Relaxed structures: P63/mmc Ta2GaC(0001) on P63/mmc Ru(10-11)

6 cells of Ta2GaC(0001) on 4 of Ru(10-11), with [1-100] along [1-210]; the film is strained by +4.7% and +0.7% in the plane and −2.8% along its normal. The learned potential PET-MAD placed the film on the substrate, for up to three pairs of terminations. DFT then relaxed up to 6 Å on each side of the interface, with the rest of the substrate held and the rest of the film rigid, and the same atoms of each slab alone.

The interface (12 C, 12 Ga, 48 Ru and 24 Ta atoms), relaxed in r2SCAN+rVV10:
96
Lattice="-5.3983 0 0 0 -9.7305 0 0 0 38.4" pbc="T T F"
Ru -2.7 -5.038 7.353
Ru -0.001 -5.038 7.353
Ru -4.05 -0.173 7.353
Ru -1.351 -0.173 7.353
Ru -4.049 -7.259 7.637
Ru -1.35 -7.259 7.637
Ru -2.699 -2.393 7.637
Ru 0 -2.393 7.637
Ru -2.701 -8.813 9.309
Ru -0.002 -8.813 9.309
Ru -4.051 -3.947 9.309
Ru -1.352 -3.947 9.309
Ru -2.7 -6.187 9.613
Ru 0 -6.187 9.613
Ru -4.049 -1.321 9.613
Ru -1.35 -1.321 9.613
Ru -4.049 -7.674 11.363
Ru -1.35 -7.674 11.363
Ru -2.7 -2.808 11.363
Ru -0.001 -2.808 11.363
Ru -4.049 -5.054 11.699
Ru -1.35 -5.054 11.699
Ru -2.7 -0.189 11.699
Ru 0 -0.189 11.699
Ru -5.391 -6.538 13.405
Ru -2.694 -6.55 13.397
Ru -4.054 -1.679 13.396
Ru -1.355 -1.669 13.405
Ru -4.043 -8.786 13.736
Ru -1.329 -8.776 13.741
Ru -2.702 -3.921 13.729
Ru -0.017 -3.912 13.738
Ru -4.044 -5.378 15.428
Ru -1.361 -5.409 15.433
Ru -5.385 -0.541 15.442
Ru -2.691 -0.509 15.436
Ru -5.322 -7.668 15.784
Ru -2.683 -7.677 15.846
Ru -4.047 -2.799 15.826
Ru -1.427 -2.806 15.779
Ru -0.015 -4.292 17.432
Ru -1.313 -9.148 17.488
Ru -4.065 -9.168 17.61
Ru -2.69 -4.308 17.618
Ru -1.243 -6.559 17.748
Ru -0.089 -1.732 17.73
Ru -3.986 -6.503 17.804
Ru -2.765 -1.631 17.805
Ta -2.107 -9.471 19.904
Ta -4.863 -7.815 19.858
Ta -4.733 -4.606 19.877
Ta -1.999 -2.937 19.853
Ta -2.141 -6.144 19.994
Ta -4.684 -1.278 19.987
C -1.236 -7.81 21.146
C -1.16 -4.558 21.126
C -3.846 -2.953 21.095
C -1.16 -1.306 21.143
C -3.889 -9.383 21.178
C -3.934 -6.202 21.19
Ta -3.032 -7.804 22.35
Ta -0.278 -2.946 22.334
Ta -0.309 -9.409 22.35
Ta -0.318 -6.187 22.353
Ta -2.993 -4.534 22.35
Ta -2.967 -1.327 22.355
Ga -2.127 -9.424 24.462
Ga -4.826 -7.803 24.462
Ga -2.127 -6.181 24.462
Ga -4.826 -4.559 24.462
Ga -2.127 -2.937 24.462
Ga -4.826 -1.316 24.462
Ta -0.292 -9.421 26.561
Ta -2.991 -7.799 26.561
Ta -0.292 -6.177 26.561
Ta -2.991 -4.555 26.561
Ta -0.292 -2.934 26.561
Ta -2.991 -1.312 26.561
C -3.882 -9.422 27.77
C -1.183 -7.8 27.77
C -3.882 -6.179 27.77
C -1.183 -4.557 27.77
C -3.882 -2.935 27.77
C -1.183 -1.313 27.77
Ta -2.072 -9.421 28.971
Ta -4.771 -7.799 28.971
Ta -2.072 -6.177 28.971
Ta -4.771 -4.556 28.971
Ta -2.072 -2.934 28.971
Ta -4.771 -1.312 28.971
Ga -0.255 -9.424 31.059
Ga -2.954 -7.802 31.059
Ga -0.255 -6.181 31.059
Ga -2.954 -4.559 31.059
Ga -0.255 -2.937 31.059
Ga -2.954 -1.315 31.059

The strained slab of P63/mmc Ta2GaC(0001) alone (12 C, 12 Ga and 24 Ta atoms), relaxed in r2SCAN+rVV10:
48
Lattice="-5.3983 0 0 0 -9.7305 0 0 0 25.6" pbc="T T F"
Ta -2.054 -9.428 7.276
Ta -4.753 -7.807 7.276
Ta -2.054 -6.185 7.276
Ta -4.753 -4.563 7.276
Ta -2.054 -2.941 7.276
Ta -4.753 -1.32 7.276
C -3.873 -9.428 8.408
C -1.174 -7.807 8.408
C -3.873 -6.185 8.408
C -1.174 -4.563 8.408
C -3.873 -2.941 8.408
C -1.174 -1.32 8.408
Ta -0.294 -9.428 9.622
Ta -2.994 -7.806 9.622
Ta -0.294 -6.185 9.622
Ta -2.994 -4.563 9.622
Ta -0.294 -2.941 9.622
Ta -2.994 -1.319 9.622
Ga -2.113 -9.43 11.742
Ga -4.812 -7.808 11.742
Ga -2.113 -6.186 11.742
Ga -4.812 -4.564 11.742
Ga -2.113 -2.943 11.742
Ga -4.812 -1.321 11.742
Ta -0.278 -9.426 13.841
Ta -2.977 -7.804 13.841
Ta -0.278 -6.182 13.841
Ta -2.977 -4.56 13.841
Ta -0.278 -2.939 13.841
Ta -2.977 -1.317 13.841
C -3.868 -9.427 15.05
C -1.169 -7.806 15.05
C -3.868 -6.184 15.05
C -1.169 -4.562 15.05
C -3.868 -2.94 15.05
C -1.169 -1.319 15.05
Ta -2.058 -9.426 16.251
Ta -4.757 -7.804 16.251
Ta -2.058 -6.182 16.251
Ta -4.757 -4.561 16.251
Ta -2.058 -2.939 16.251
Ta -4.757 -1.317 16.251
Ga -0.241 -9.429 18.339
Ga -2.94 -7.807 18.339
Ga -0.241 -6.186 18.339
Ga -2.94 -4.564 18.339
Ga -0.241 -2.942 18.339
Ga -2.94 -1.32 18.339
